Relaxed surfaces of YNi2 (P63/mmc)

Miller indices refer to the conventional cell with roughly a = 5.1 Å, c = 8.1 Å. A slab's termination, or an adsorbate's site, needn't be the most stable one. Unless it was free, the lattice is the bulk crystal's, which may come from another functional.

A (10-10) slab (24 Ni and 12 Y atoms), relaxed in r2SCAN:
36
Lattice="5.0612 0 0 0 8.2021 0 0 0 26.9884" pbc="T T F"
Y 0 4.424 7.511
Y 0 7.879 7.511
Ni 2.531 6.152 7.8
Ni 1.275 2.051 8.606
Ni 3.786 2.051 8.606
Ni 2.531 4.116 9.056
Ni 2.531 8.187 9.056
Ni 1.235 6.152 9.769
Ni 3.826 6.152 9.769
Y 0 0.491 10.566
Y 0 3.61 10.566
Ni 2.531 2.051 10.666
Y 2.531 4.617 12.017
Ni 0 6.152 12.032
Y 2.531 7.686 12.017
Ni 1.251 2.051 12.821
Ni 3.81 2.051 12.821
Ni 0 0 13.494
Ni 0 4.101 13.494
Ni 1.251 6.152 14.168
Ni 3.81 6.152 14.168
Y 2.531 0.516 14.971
Ni 0 2.051 14.957
Y 2.531 3.585 14.971
Ni 2.531 6.152 16.322
Y 0 4.592 16.422
Y 0 7.711 16.422
Ni 1.235 2.051 17.22
Ni 3.826 2.051 17.22
Ni 2.531 0.015 17.933
Ni 2.531 4.086 17.933
Ni 1.275 6.152 18.382
Ni 3.786 6.152 18.382
Ni 2.531 2.051 19.189
Y 0 0.323 19.478
Y 0 3.778 19.478

A (10-12) slab (32 Ni and 16 Y atoms), relaxed in r2SCAN:
48
Lattice="5.0612 0 0 0 12.0051 0 0 0 27.0264" pbc="T T F"
Y 0 3.312 7.795
Y 2.531 9.877 8.247
Ni 1.253 0.536 8.357
Ni 3.809 0.536 8.357
Ni 0 5.945 8.771
Ni 2.531 2.41 9.112
Ni 0 8.341 9.057
Y 2.531 6.598 9.198
Ni 0 10.802 9.506
Ni 1.261 4.245 10.097
Ni 3.8 4.245 10.097
Y 0 1.661 10.502
Y 2.531 11.85 10.692
Ni 1.29 9.251 10.919
Ni 3.771 9.251 10.919
Y 0 6.693 11.318
Ni 2.531 2.729 11.59
Ni 2.531 5.247 11.976
Ni 0 11.13 12.039
Ni 2.531 7.692 12.466
Y 0 3.845 12.663
Ni 1.242 1.08 13.068
Ni 3.819 1.08 13.068
Y 2.531 10.477 13.422
Y 0 8.738 13.605
Ni 1.288 6.13 13.958
Ni 3.773 6.13 13.958
Y 2.531 3.364 14.363
Ni 0 11.523 14.56
Ni 0 1.962 15.05
Ni 2.531 8.084 14.988
Ni 0 4.48 15.436
Y 2.531 0.516 15.709
Ni 1.241 9.964 16.107
Ni 3.82 9.964 16.107
Y 0 7.365 16.334
Y 2.531 5.548 16.525
Ni 1.27 2.964 16.93
Ni 3.792 2.964 16.93
Ni 2.531 8.413 17.52
Y 0 0.612 17.828
Ni 0 4.799 17.914
Ni 2.531 10.873 17.969
Ni 2.531 1.264 18.256
Ni 1.278 6.673 18.67
Ni 3.783 6.673 18.67
Y 0 9.337 18.78
Y 2.531 3.897 19.232

A (0001) slab (32 Ni and 16 Y atoms), relaxed in r2SCAN with the first 22 atoms held:
48
Lattice="5.0612 0 0 0 8.7663 0 0 0 31.7041" pbc="T T F"
Ni 0 0 12.262
Ni 2.531 4.383 12.262
Y 2.531 1.461 12.773
Y 0 5.844 12.773
Ni 0 1.44 14.312
Ni 1.283 3.663 14.312
Ni 3.778 3.663 14.312
Ni 2.531 5.823 14.312
Ni 1.247 8.046 14.312
Ni 3.814 8.046 14.312
Y 2.531 1.461 15.852
Y 0 5.844 15.852
Ni 0 0 16.363
Ni 2.531 4.383 16.363
Y 0 2.922 16.874
Y 2.531 7.305 16.874
Ni 1.247 0.72 18.413
Ni 3.814 0.72 18.413
Ni 2.531 2.943 18.413
Ni 1.283 5.103 18.413
Ni 3.778 5.103 18.413
Ni 0 7.326 18.413
Y 2.531 0.442 7.9
Y 0 6.178 7.911
Ni 2.531 4.394 8.316
Ni 0 0.025 8.424
Y 0 2.866 8.452
Ni 2.531 2.902 10.167
Ni 1.237 5.016 10.205
Ni 3.824 5.016 10.205
Ni 1.229 0.826 10.303
Ni 3.832 0.826 10.303
Ni 0 7.321 10.309
Y 2.531 7.272 11.211
Y 0 2.957 11.7
Y 0 3.081 19.966
Y 2.531 7.154 19.993
Ni 0 8.749 20.441
Ni 2.531 4.378 20.503
Y 2.531 1.429 20.865
Y 0 5.856 21.754
Ni 1.316 3.476 22.422
Ni 3.745 3.476 22.422
Ni 2.531 5.853 22.437
Ni 1.332 8.181 22.412
Ni 3.729 8.181 22.412
Ni 0 1.448 22.467
Y 2.531 1.423 23.983

A (10-11) slab (48 Ni and 24 Y atoms), relaxed in r2SCAN:
72
Lattice="5.0612 0 0 0 18.5996 0 0 0 26.8973" pbc="T T F"
Y 2.531 5.93 7.46
Y 0 9.047 7.58
Ni 0 3.449 7.995
Y 0 17.037 8.174
Ni 2.531 8.389 8.28
Ni 0 1.158 8.41
Y 2.531 2.161 8.483
Ni 0 7.027 9.335
Ni 1.249 4.831 9.432
Ni 3.812 4.831 9.432
Ni 1.244 14.633 9.46
Ni 3.818 14.633 9.46
Ni 2.531 16.613 9.727
Y 2.531 11.948 9.806
Ni 1.219 9.44 9.929
Ni 3.842 9.44 9.929
Ni 1.281 0.039 10.135
Ni 3.78 0.039 10.135
Y 0 2.623 10.653
Y 2.531 7.034 10.698
Ni 0 13.35 11.111
Ni 2.531 3.939 11.323
Y 0 16.321 11.27
Ni 0 10.96 11.366
Ni 2.531 1.517 11.656
Ni 0 8.366 11.717
Y 0 5.492 11.944
Y 2.531 14.545 11.889
Ni 2.531 17.637 12.014
Y 2.531 9.795 12.34
Y 0 0.409 12.78
Ni 1.258 12.329 12.987
Ni 3.803 12.329 12.987
Ni 1.311 3.003 13.267
Ni 3.75 3.003 13.267
Ni 2.531 5.168 13.449
Ni 0 14.468 13.449
Ni 1.311 7.333 13.63
Ni 3.75 7.333 13.63
Ni 1.258 16.607 13.911
Ni 3.803 16.607 13.911
Y 0 9.927 14.118
Y 2.531 0.541 14.557
Ni 2.531 11.299 14.883
Y 0 4.844 14.953
Y 2.531 14.391 15.009
Ni 0 1.97 15.18
Ni 2.531 8.819 15.241
Ni 0 17.975 15.531
Ni 2.531 6.397 15.574
Y 0 12.614 15.627
Ni 0 15.586 15.787
Y 2.531 3.302 16.199
Y 0 7.713 16.244
Ni 1.281 10.297 16.762
Ni 3.78 10.297 16.762
Ni 1.219 0.896 16.969
Ni 3.842 0.896 16.969
Y 2.531 16.987 17.091
Ni 2.531 12.323 17.171
Ni 1.244 14.302 17.437
Ni 3.818 14.302 17.437
Ni 1.249 5.505 17.465
Ni 3.812 5.505 17.465
Ni 0 3.309 17.563
Y 2.531 8.175 18.414
Ni 0 9.179 18.487
Ni 2.531 1.947 18.618
Y 0 11.899 18.724
Ni 0 6.887 18.902
Y 0 1.289 19.317
Y 2.531 4.406 19.438
